Relaxed crystal structures

HfO2 (Fm-3m), relaxed in r2SCAN+rVV10:
{"group": "Fm-3m", "cell": {"a": 5.047}, "sites": [["Hf", "4a", 0, 0, 0], ["O", "8c", 0.25, 0.25, 0.25]]}

NdP3O9 (C2221), relaxed in r2SCAN+rVV10:
{"group": "C222_1", "cell": {"a": 8.531, "b": 11.159, "c": 7.267}, "sites": [["Nd", "4a", 0.1223, 0, 0], ["P", "4a", 0.7479, 0, 0], ["P", "8c", 0.011, 0.3258, 0.454], ["O", "4b", 0, 0.3788, 0.25], ["O", "8c", 0.0188, 0.1954, 0.0427], ["O", "8c", 0.1377, 0.3909, 0.9535], ["O", "8c", 0.1534, 0.0217, 0.6683], ["O", "8c", 0.156, 0.373, 0.5395]]}

Rb2TeO3 (C2/m), relaxed in PBE0:
{"group": "C2/m", "cell": {"a": 11.757, "b": 6.496, "c": 7.579, "beta": 94.66}, "sites": [["Rb", "2a", 0, 0, 0], ["Rb", "2c", 0, 0, 0.5], ["Rb", "4i", 0.3159, 0, 0.3637], ["Te", "4i", 0.3352, 0, 0.8406], ["O", "4i", 0.1815, 0, 0.7683], ["O", "8j", 0.1146, 0.2793, 0.286]]}

Ba2NdSbO6 (R-3), relaxed in r2SCAN+rVV10:
{"group": "R-3", "cell": {"a": 6.069, "c": 14.739}, "sites": [["Ba", "6c", 0, 0, 0.2509], ["Nd", "3a", 0, 0, 0], ["Sb", "3b", 0, 0, 0.5], ["O", "18f", 0.0272, 0.4718, 0.2444]]}

RbLiMoO4 (Cc), relaxed in r2SCAN+rVV10:
{"group": "Cc", "cell": {"a": 9.594, "b": 5.609, "c": 9.971, "beta": 111.34}, "sites": [["Rb", "4a", 0, 0.2172, 0], ["Li", "4a", 0.1178, 0.2388, 0.3704], ["Mo", "4a", 0.2426, 0.2506, 0.7464], ["O", "4a", 0.1084, 0.0627, 0.7757], ["O", "4a", 0.2015, 0.4489, 0.2712], ["O", "4a", 0.2374, 0.207, 0.5693], ["O", "4a", 0.4233, 0.1837, 0.8707]]}

Pb(SeO3)2 (P21/c), relaxed in r2SCAN+rVV10:
{"group": "P2_1/c", "cell": {"a": 4.798, "b": 8.789, "c": 7.025, "beta": 108.27}, "sites": [["Pb", "2a", 0, 0, 0], ["Se", "4e", 0.3723, 0.1509, 0.6817], ["O", "4e", 0.0936, 0.0514, 0.7243], ["O", "4e", 0.2695, 0.1658, 0.2045], ["O", "4e", 0.3669, 0.6541, 0.5848]]}

Ba3Bi2TeO9 (P-3c1), relaxed in r2SCAN+rVV10:
{"group": "P-3c1", "cell": {"a": 6.194, "c": 14.711}, "sites": [["Ba", "2a", 0, 0, 0.25], ["Ba", "4d", "1/3", "2/3", 0.0821], ["Bi", "4d", "1/3", "2/3", 0.3333], ["Te", "2b", 0, 0, 0], ["O", "6f", 0.4461, 0, 0.25], ["O", "12g", 0.0756, 0.2858, 0.9243]]}

Sr3DyRhO6 (R-3c), relaxed in r2SCAN+rVV10:
{"group": "R-3c", "cell": {"a": 9.731, "c": 11.286}, "sites": [["Sr", "18e", 0.3699, 0, 0.25], ["Dy", "6a", 0, 0, 0.25], ["Rh", "6b", 0, 0, 0], ["O", "36f", 0.0226, 0.1796, 0.3877]]}

Nd3UO6Cl3 (P63/m), relaxed in r2SCAN+rVV10:
{"group": "P6_3/m", "cell": {"a": 9.357, "c": 5.532}, "sites": [["Nd", "6h", 0.4041, 0.092, 0.25], ["U", "2c", "1/3", "2/3", 0.25], ["O", "12i", 0.1507, 0.5153, 0.005], ["Cl", "6h", 0.0588, 0.8116, 0.25]]}

SrGeO3 (C2/c), relaxed in r2SCAN+rVV10:
{"group": "C2/c", "cell": {"a": 12.484, "b": 7.226, "c": 11.24, "beta": 111.25}, "sites": [["Sr", "4c", 0.25, 0.25, 0], ["Sr", "8f", 0.0853, 0.245, 0.4993], ["Ge", "4e", 0, 0.8447, 0.25], ["Ge", "8f", 0.1301, 0.4521, 0.2464], ["O", "4e", 0, 0.3491, 0.25], ["O", "8f", 0.0507, 0.0604, 0.8995], ["O", "8f", 0.1169, 0.3002, 0.7488], ["O", "8f", 0.125, 0.4066, 0.0945], ["O", "8f", 0.2282, 0.4034, 0.3949]]}

TaON (C2/m), relaxed in r2SCAN+rVV10:
{"group": "C2/m", "cell": {"a": 13.038, "b": 3.851, "c": 6.712, "beta": 107.69}, "sites": [["Ta", "4i", 0.1023, 0, 0.2072], ["Ta", "4i", 0.1888, 0, 0.8045], ["O", "4i", 0.1403, 0, 0.5062], ["O", "4i", 0.3646, 0, 0.7895], ["N", "4i", 0.0543, 0, 0.863], ["N", "4i", 0.2588, 0, 0.1477]]}

Pr2SiO4(CN2) (P-1), relaxed in r2SCAN+rVV10:
{"group": "P-1", "cell": {"a": 6.464, "b": 6.703, "c": 6.746, "alpha": 85.11, "beta": 72.65, "gamma": 74.19}, "sites": [["Pr", "2i", 0.0434, 0.1843, 0.2102], ["Pr", "2i", 0.4373, 0.2604, 0.6676], ["Si", "2i", 0.4589, 0.7939, 0.8143], ["C", "2i", 0.0643, 0.6825, 0.3012], ["O", "2i", 0.228, 0.98, 0.8871], ["O", "2i", 0.3598, 0.1137, 0.3726], ["O", "2i", 0.386, 0.6311, 0.6982], ["O", "2i", 0.4085, 0.2806, 0.0163], ["N", "2i", 0.0202, 0.4251, 0.7716], ["N", "2i", 0.1402, 0.798, 0.3757]]}
